Relaxed structures: P4/mmm FePt(101) on R-3c RhF3(11-20)

3 cells of FePt(101) on 1 of RhF3(11-20), with [11-1] along [1-10-1]; the film is strained by +2.4% and −1.9% in the plane and −0.2% along its normal. The learned potential PET-MAD placed the film on the substrate, for up to three pairs of terminations. DFT then relaxed up to 6 Å on each side of the interface, with the rest of the substrate held and the rest of the film rigid, and the same atoms of each slab alone.

The slab of R-3c RhF3(11-20) alone (60 F and 20 Rh atoms), relaxed in r2SCAN+rVV10:
80
Lattice="5.3081 0 0 0.9002 7.1248 0 0 0 38.4" pbc="T T F"
F 1.709 4.256 7.238
F 4.948 6.455 7.245
F 2.872 1.792 7.413
Rh 2.638 0.007 8.276
Rh 3.113 3.577 8.274
F 0.908 0.632 9.102
F 4.835 2.933 9.104
F 3.329 5.354 9.121
F 3.579 0.603 9.891
F 2.174 2.969 9.884
F 5.978 5.343 9.876
Rh 5.289 0.001 10.709
Rh 0.463 3.562 10.708
F 0.226 1.78 11.538
F 4.063 4.152 11.524
F 2.593 6.54 11.523
F 2.879 1.781 12.319
F 1.411 4.176 12.344
F 5.248 6.508 12.346
Rh 2.654 0 13.152
Rh 3.104 3.562 13.152
F 0.946 0.616 13.944
F 4.812 2.947 13.944
F 3.329 5.344 13.988
F 0.675 5.344 14.735
F 3.6 0.616 14.78
F 2.158 2.947 14.78
Rh 0 0 15.571
Rh 0.45 3.562 15.571
F 0.225 1.781 16.407
F 4.05 4.178 16.363
F 2.608 6.509 16.363
F 2.879 1.781 17.154
F 1.396 4.178 17.198
F 5.262 6.509 17.198
Rh 2.654 0 17.99
Rh 3.104 3.562 17.99
F 0.946 0.616 18.781
F 4.812 2.947 18.781
F 3.329 5.344 18.825
F 3.6 0.616 19.617
F 2.158 2.947 19.617
F 0.675 5.344 19.573
Rh 0 0 20.408
Rh 0.45 3.562 20.408
F 0.225 1.781 21.244
F 4.05 4.178 21.2
F 2.608 6.509 21.2
F 2.879 1.781 21.991
F 1.396 4.178 22.035
F 5.262 6.509 22.035
Rh 2.654 0 22.827
Rh 3.104 3.562 22.827
F 0.946 0.616 23.618
F 4.812 2.947 23.618
F 3.329 5.344 23.662
F 0.675 5.344 24.41
F 3.6 0.616 24.454
F 2.158 2.947 24.454
Rh 0 0 25.245
Rh 0.45 3.562 25.245
F 4.064 4.186 26.045
F 2.594 6.502 26.045
F 0.225 1.781 26.082
F 2.88 1.781 26.845
F 1.413 4.155 26.872
F 5.246 6.531 26.872
Rh 3.12 3.562 27.679
Rh 3.539 7.124 27.679
F 0.914 0.59 28.472
F 4.845 2.972 28.473
F 3.33 5.343 28.512
F 0.675 5.343 29.234
F 3.583 0.638 29.27
F 2.176 2.923 29.27
Rh 5.749 3.569 30.076
Rh 0.911 7.117 30.076
F 0.225 1.781 30.921
F 4.279 4.216 31.05
F 2.382 6.471 31.049

The strained slab of P4/mmm FePt(101) alone (18 Fe and 18 Pt atoms), relaxed in r2SCAN+rVV10:
36
Lattice="5.3081 0 0 0.9002 7.1248 0 0 0 24" pbc="T T F"
Fe 0.821 2.109 6.381
Fe 4.658 4.486 6.381
Fe 3.188 6.861 6.38
Pt 3.486 2.11 6.673
Pt 2.015 4.484 6.673
Pt 5.854 6.859 6.673
Pt 1.594 0.948 8.584
Pt 5.433 3.323 8.584
Pt 3.963 5.698 8.584
Fe 4.229 0.93 8.851
Fe 2.759 3.305 8.851
Fe 1.29 5.68 8.851
Fe 2.974 0.152 10.835
Fe 1.505 2.526 10.835
Fe 5.344 4.902 10.835
Pt 0.338 0.161 10.928
Pt 4.176 2.536 10.928
Pt 2.707 4.911 10.928
Pt 2.761 1.651 13.096
Fe 5.415 1.651 13.096
Pt 1.291 4.026 13.096
Fe 3.945 4.026 13.096
Fe 2.476 6.401 13.096
Pt 5.13 6.401 13.096
Pt 1.413 0.818 15.288
Fe 4.067 0.818 15.288
Fe 2.598 3.193 15.288
Pt 5.252 3.193 15.288
Fe 1.129 5.568 15.288
Pt 3.783 5.568 15.288
Fe 1.251 2.36 17.479
Pt 3.905 2.36 17.479
Pt 2.436 4.735 17.479
Fe 5.09 4.735 17.479
Pt 0.967 7.109 17.479
Fe 3.621 7.109 17.479

The slab of R-3c RhF3(11-20) alone (60 F and 20 Rh atoms), relaxed in r2SCAN+rVV10:
80
Lattice="5.3081 0 0 0.9002 7.1248 0 0 0 38.4" pbc="T T F"
F 4.173 4.145 7.017
F 2.466 6.532 7.032
F 2.865 1.788 7.625
Rh 2.598 0.004 8.478
Rh 3.152 3.571 8.477
F 0.948 0.632 9.31
F 4.808 2.945 9.302
F 3.332 5.351 9.322
F 3.648 0.625 10.109
F 2.112 2.945 10.108
F 5.98 5.347 10.083
Rh 0.011 0.003 10.938
Rh 5.746 3.566 10.936
F 4.045 4.178 11.749
F 2.612 6.512 11.748
F 0.226 1.784 11.768
F 2.879 1.78 12.543
F 1.403 4.161 12.557
F 5.254 6.526 12.558
Rh 2.654 0 13.373
Rh 3.104 3.562 13.373
F 0.946 0.616 14.164
F 4.812 2.947 14.164
F 3.329 5.344 14.208
F 3.6 0.616 15
F 2.158 2.947 15
F 0.675 5.344 14.956
Rh 0 0 15.791
Rh 0.45 3.562 15.791
F 0.225 1.781 16.627
F 4.05 4.178 16.583
F 2.608 6.509 16.583
F 2.879 1.781 17.374
F 1.396 4.178 17.418
F 5.262 6.509 17.418
Rh 2.654 0 18.21
Rh 3.104 3.562 18.21
F 0.946 0.616 19.001
F 4.812 2.947 19.001
F 3.329 5.344 19.046
F 3.6 0.616 19.837
F 2.158 2.947 19.837
F 0.675 5.344 19.793
Rh 0 0 20.628
Rh 0.45 3.562 20.628
F 4.05 4.178 21.42
F 2.608 6.509 21.42
F 0.225 1.781 21.464
F 2.879 1.781 22.211
F 1.396 4.178 22.256
F 5.262 6.509 22.256
Rh 2.654 0 23.047
Rh 3.104 3.562 23.047
F 0.946 0.616 23.838
F 4.812 2.947 23.838
F 3.329 5.344 23.883
F 0.675 5.344 24.63
F 3.6 0.616 24.674
F 2.158 2.947 24.674
Rh 0 0 25.465
Rh 0.45 3.562 25.465
F 0.225 1.781 26.302
F 4.064 4.186 26.265
F 2.594 6.502 26.265
F 2.88 1.781 27.065
F 1.413 4.155 27.092
F 5.246 6.531 27.092
Rh 2.639 -0.001 27.899
Rh 3.121 3.563 27.899
F 0.914 0.59 28.692
F 4.845 2.972 28.692
F 3.33 5.343 28.732
F 3.583 0.639 29.49
F 2.176 2.923 29.49
F 0.676 5.344 29.454
Rh 5.749 3.57 30.296
Rh 0.911 7.118 30.296
F 0.225 1.781 31.141
F 4.28 4.217 31.27
F 2.382 6.472 31.268

The slab of R-3c RhF3(11-20) alone (60 F and 20 Rh atoms), relaxed in r2SCAN+rVV10:
80
Lattice="5.3081 0 0 0.9002 7.1248 0 0 0 38.4" pbc="T T F"
F 4.031 4.488 7.068
F 2.945 1.807 7.61
F 1.499 4.209 7.654
Rh 2.62 0.017 8.445
Rh 3.074 3.647 8.453
F 0.839 0.529 9.165
F 4.775 2.95 9.286
F 3.246 5.38 9.334
F 2.096 2.887 10.037
F 3.604 0.591 10.09
F 5.92 5.332 10.053
Rh 5.749 3.539 10.874
Rh 6.196 7.107 10.878
F 0.247 1.76 11.702
F 4.05 4.164 11.695
F 2.602 6.52 11.697
F 2.888 1.78 12.492
F 1.408 4.158 12.501
F 5.264 6.529 12.526
Rh 2.654 0 13.322
Rh 3.104 3.562 13.322
F 0.946 0.616 14.113
F 4.812 2.947 14.113
F 3.329 5.344 14.157
F 3.6 0.616 14.949
F 2.158 2.947 14.949
F 0.675 5.344 14.905
Rh 0 0 15.74
Rh 0.45 3.562 15.74
F 4.05 4.178 16.532
F 2.608 6.509 16.532
F 0.225 1.781 16.576
F 2.879 1.781 17.323
F 1.396 4.178 17.367
F 5.262 6.509 17.367
Rh 2.654 0 18.159
Rh 3.104 3.562 18.159
F 0.946 0.616 18.95
F 4.812 2.947 18.95
F 3.329 5.344 18.994
F 0.675 5.344 19.742
F 3.6 0.616 19.786
F 2.158 2.947 19.786
Rh 0 0 20.577
Rh 0.45 3.562 20.577
F 0.225 1.781 21.413
F 4.05 4.178 21.369
F 2.608 6.509 21.369
F 2.879 1.781 22.16
F 1.396 4.178 22.204
F 5.262 6.509 22.204
Rh 2.654 0 22.996
Rh 3.104 3.562 22.996
F 0.946 0.616 23.787
F 4.812 2.947 23.787
F 3.329 5.344 23.831
F 3.6 0.616 24.623
F 2.158 2.947 24.623
F 0.675 5.344 24.579
Rh 0 0 25.414
Rh 0.45 3.562 25.414
F 4.064 4.186 26.215
F 2.594 6.502 26.215
F 0.225 1.781 26.251
F 2.88 1.781 27.014
F 1.413 4.155 27.041
F 5.246 6.532 27.041
Rh 3.12 3.563 27.848
Rh 3.539 7.124 27.848
F 0.914 0.59 28.642
F 4.845 2.972 28.642
F 3.33 5.343 28.681
F 3.583 0.638 29.44
F 2.176 2.924 29.439
F 0.675 5.343 29.404
Rh 5.749 3.569 30.246
Rh 0.911 7.117 30.246
F 0.225 1.781 31.091
F 4.279 4.217 31.219
F 2.382 6.471 31.218
